Relaxed structures: P63/mmc Cd(0001) on I-42d CuPN2(100)

9 cells of Cd(0001) on 2 of CuPN2(100), with [11-20] along [011]; the film is strained by −0.5% and −1.0% in the plane and +1.8% along its normal. The learned potential PET-MAD placed the film on the substrate, for up to three pairs of terminations. DFT then relaxed up to 6 Å on each side of the interface, with the rest of the substrate held and the rest of the film rigid, and the same atoms of each slab alone.

The interface (Cd45Cu32N64P32), relaxed in r2SCAN+rVV10:
173
Lattice="4.4501 7.6672 0 -4.45 7.6672 0 0 0 44.8" pbc="T T F"
P 0.564 3.765 6.943
P 0.564 11.432 6.943
N -0.601 2.812 7.566
Cu -0.632 8.522 7.576
Cu 3.818 8.522 7.576
N -0.601 10.479 7.566
N 0.882 5.031 7.981
N -2.887 8.45 7.963
N 1.563 8.45 7.963
N 0.882 12.699 7.981
Cu -1.947 3.93 8.299
Cu -1.947 11.597 8.299
N -1.035 6.768 8.473
N 3.415 6.768 8.473
Cu 0.781 2.259 8.928
Cu 0.781 9.926 8.928
P 0.062 5.788 9.162
P -2.238 7.639 9.188
P 2.212 7.639 9.188
P 0.062 13.455 9.162
N -3.289 6.663 10.042
N 1.161 6.663 10.042
N -0.732 4.751 10.201
N -0.732 12.418 10.201
N -1.463 8.616 10.313
N 2.987 8.616 10.313
N 1.139 2.889 10.689
N 1.139 10.556 10.689
P -0.001 3.833 11.346
P -0.001 11.5 11.346
Cu 0.006 0.046 11.355
Cu -2.168 5.669 11.372
Cu 2.282 5.669 11.372
Cu 0.006 7.713 11.355
P -2.194 9.585 11.368
P 2.256 9.585 11.368
N -1.103 2.889 12.146
N -1.103 10.556 12.146
N 0.736 4.792 12.483
N -2.961 8.626 12.483
N 1.489 8.626 12.483
N 0.736 12.459 12.483
N -1.112 6.709 12.859
N 3.337 6.709 12.859
Cu 0 1.917 13.595
Cu -2.225 3.834 13.595
Cu 2.225 3.834 13.595
P 0 5.75 13.595
P -2.225 7.667 13.595
P 2.225 7.667 13.595
Cu 0 9.584 13.595
P 0 13.418 13.595
N -3.338 6.709 14.331
N 1.112 6.709 14.331
N -0.736 4.792 14.708
N -1.489 8.626 14.708
N 2.961 8.626 14.708
N -0.736 12.459 14.708
N 1.113 2.875 15.085
N 1.112 10.542 15.085
Cu 0 0 15.82
P 0 3.834 15.82
Cu -2.225 5.75 15.82
Cu 2.225 5.75 15.82
Cu 0 7.667 15.82
P -2.225 9.584 15.82
P 2.225 9.584 15.82
P 0 11.501 15.82
N -1.113 2.875 16.556
N -1.113 10.542 16.556
N 0.736 4.792 16.933
N -2.961 8.626 16.933
N 1.489 8.626 16.933
N 0.736 12.459 16.933
N -1.112 6.709 17.31
N 3.337 6.709 17.31
Cu 0 1.917 18.045
Cu -2.225 3.834 18.045
Cu 2.225 3.834 18.045
P 0 5.75 18.045
P -2.225 7.667 18.045
P 2.225 7.667 18.045
Cu 0 9.584 18.045
P 0 13.418 18.045
N -3.338 6.709 18.781
N 1.112 6.709 18.781
N -0.736 4.792 19.158
N -1.489 8.626 19.158
N 2.961 8.626 19.158
N -0.736 12.459 19.158
N 1.111 2.893 19.519
N 1.112 10.549 19.522
Cu -4.419 7.702 20.241
Cu 0.035 7.711 20.236
P -0.004 3.837 20.288
Cu -2.279 5.707 20.259
Cu 2.162 5.697 20.255
P -2.232 9.601 20.263
P 2.224 9.594 20.268
P 0.005 11.504 20.286
N -1.117 2.871 21.027
N -1.12 10.545 21.024
N 0.728 4.753 21.435
N -2.998 8.679 21.375
N 1.475 8.656 21.376
N 0.755 12.417 21.424
N -1.123 6.741 21.586
N 3.33 6.697 21.587
P -2.241 7.642 22.398
P 2.225 7.61 22.394
P -0.09 5.775 22.472
P -0.054 13.432 22.475
Cu -0.115 2.05 22.636
Cu -0.111 9.71 22.596
Cu -2.216 11.489 22.817
Cu -2.206 3.826 22.866
N -3.363 6.739 23.143
N 1.084 6.724 23.145
N -1.432 8.438 23.58
N 3.049 8.357 23.592
N -0.807 12.65 23.633
N -0.868 5.062 23.658
N 1.079 2.665 23.994
N 1.097 10.251 23.976
P 2.532 9.71 24.388
P -1.99 9.72 24.493
Cu 2.199 5.769 24.653
Cu -2.344 5.902 24.706
Cd -0.053 7.247 25.22
Cd 0.241 4.145 25.472
Cd 0.152 11.682 25.466
Cd -0.119 14.842 25.477
Cd -0.928 1.932 26.987
Cd -2.39 8.167 26.996
Cd -1.928 5.01 27.075
Cd 1.987 6.049 27.173
Cd 0.553 9.048 27.203
Cd 0.079 11.719 28.388
Cd 0.472 1.395 29.484
Cd -1.107 3.921 29.631
Cd -2.595 6.437 29.607
Cd 0.363 6.536 29.647
Cd 1.876 3.97 29.718
Cd 3.418 6.497 29.711
Cd 1.93 9.124 29.737
Cd -1.065 9.174 29.652
Cd 0.425 3.096 32.322
Cd -1.059 5.652 32.322
Cd 1.908 5.652 32.322
Cd -2.542 8.208 32.322
Cd 0.425 8.208 32.322
Cd 3.391 8.208 32.322
Cd -1.059 10.764 32.322
Cd 1.908 10.764 32.322
Cd 0.425 13.319 32.322
Cd 0.423 1.398 35.092
Cd -1.06 3.953 35.092
Cd 1.907 3.953 35.092
Cd -2.543 6.509 35.092
Cd 0.423 6.509 35.092
Cd 3.39 6.509 35.092
Cd -1.06 9.065 35.092
Cd 1.907 9.065 35.092
Cd 0.423 11.621 35.092
Cd 0.415 3.09 37.938
Cd -1.068 5.646 37.938
Cd 1.898 5.646 37.938
Cd -2.552 8.201 37.938
Cd 0.415 8.201 37.938
Cd 3.382 8.201 37.938
Cd -1.068 10.757 37.938
Cd 1.898 10.757 37.938
Cd 0.415 13.313 37.938

The strained slab of P63/mmc Cd(0001) alone (Cd45), relaxed in r2SCAN+rVV10:
45
Lattice="4.4501 7.6672 0 -4.45 7.6672 0 0 0 25.6" pbc="T T F"
Cd 0.331 3.12 7.338
Cd -1.153 5.676 7.338
Cd 1.814 5.676 7.338
Cd -2.636 8.232 7.338
Cd 0.331 8.232 7.338
Cd 3.297 8.232 7.338
Cd -1.153 10.788 7.338
Cd 1.814 10.788 7.338
Cd 0.331 13.343 7.338
Cd 0.332 1.42 10.082
Cd -1.151 3.976 10.082
Cd 1.815 3.976 10.082
Cd -2.635 6.532 10.082
Cd 0.332 6.531 10.082
Cd 3.299 6.532 10.082
Cd -1.151 9.087 10.082
Cd 1.815 9.087 10.082
Cd 0.332 11.643 10.082
Cd 0.334 3.123 12.794
Cd -1.149 5.678 12.794
Cd 1.817 5.678 12.794
Cd -2.633 8.234 12.794
Cd 0.334 8.234 12.794
Cd 3.301 8.234 12.794
Cd -1.149 10.79 12.794
Cd 1.817 10.79 12.794
Cd 0.334 13.345 12.794
Cd 0.333 1.424 15.563
Cd -1.151 3.979 15.563
Cd 1.816 3.979 15.563
Cd -2.634 6.535 15.563
Cd 0.333 6.535 15.563
Cd 3.299 6.535 15.563
Cd -1.151 9.091 15.563
Cd 1.816 9.091 15.563
Cd 0.333 11.647 15.563
Cd 0.324 3.116 18.409
Cd -1.159 5.672 18.409
Cd 1.808 5.672 18.409
Cd -2.642 8.227 18.409
Cd 0.324 8.227 18.409
Cd 3.291 8.227 18.409
Cd -1.159 10.783 18.409
Cd 1.808 10.783 18.409
Cd 0.324 13.339 18.409
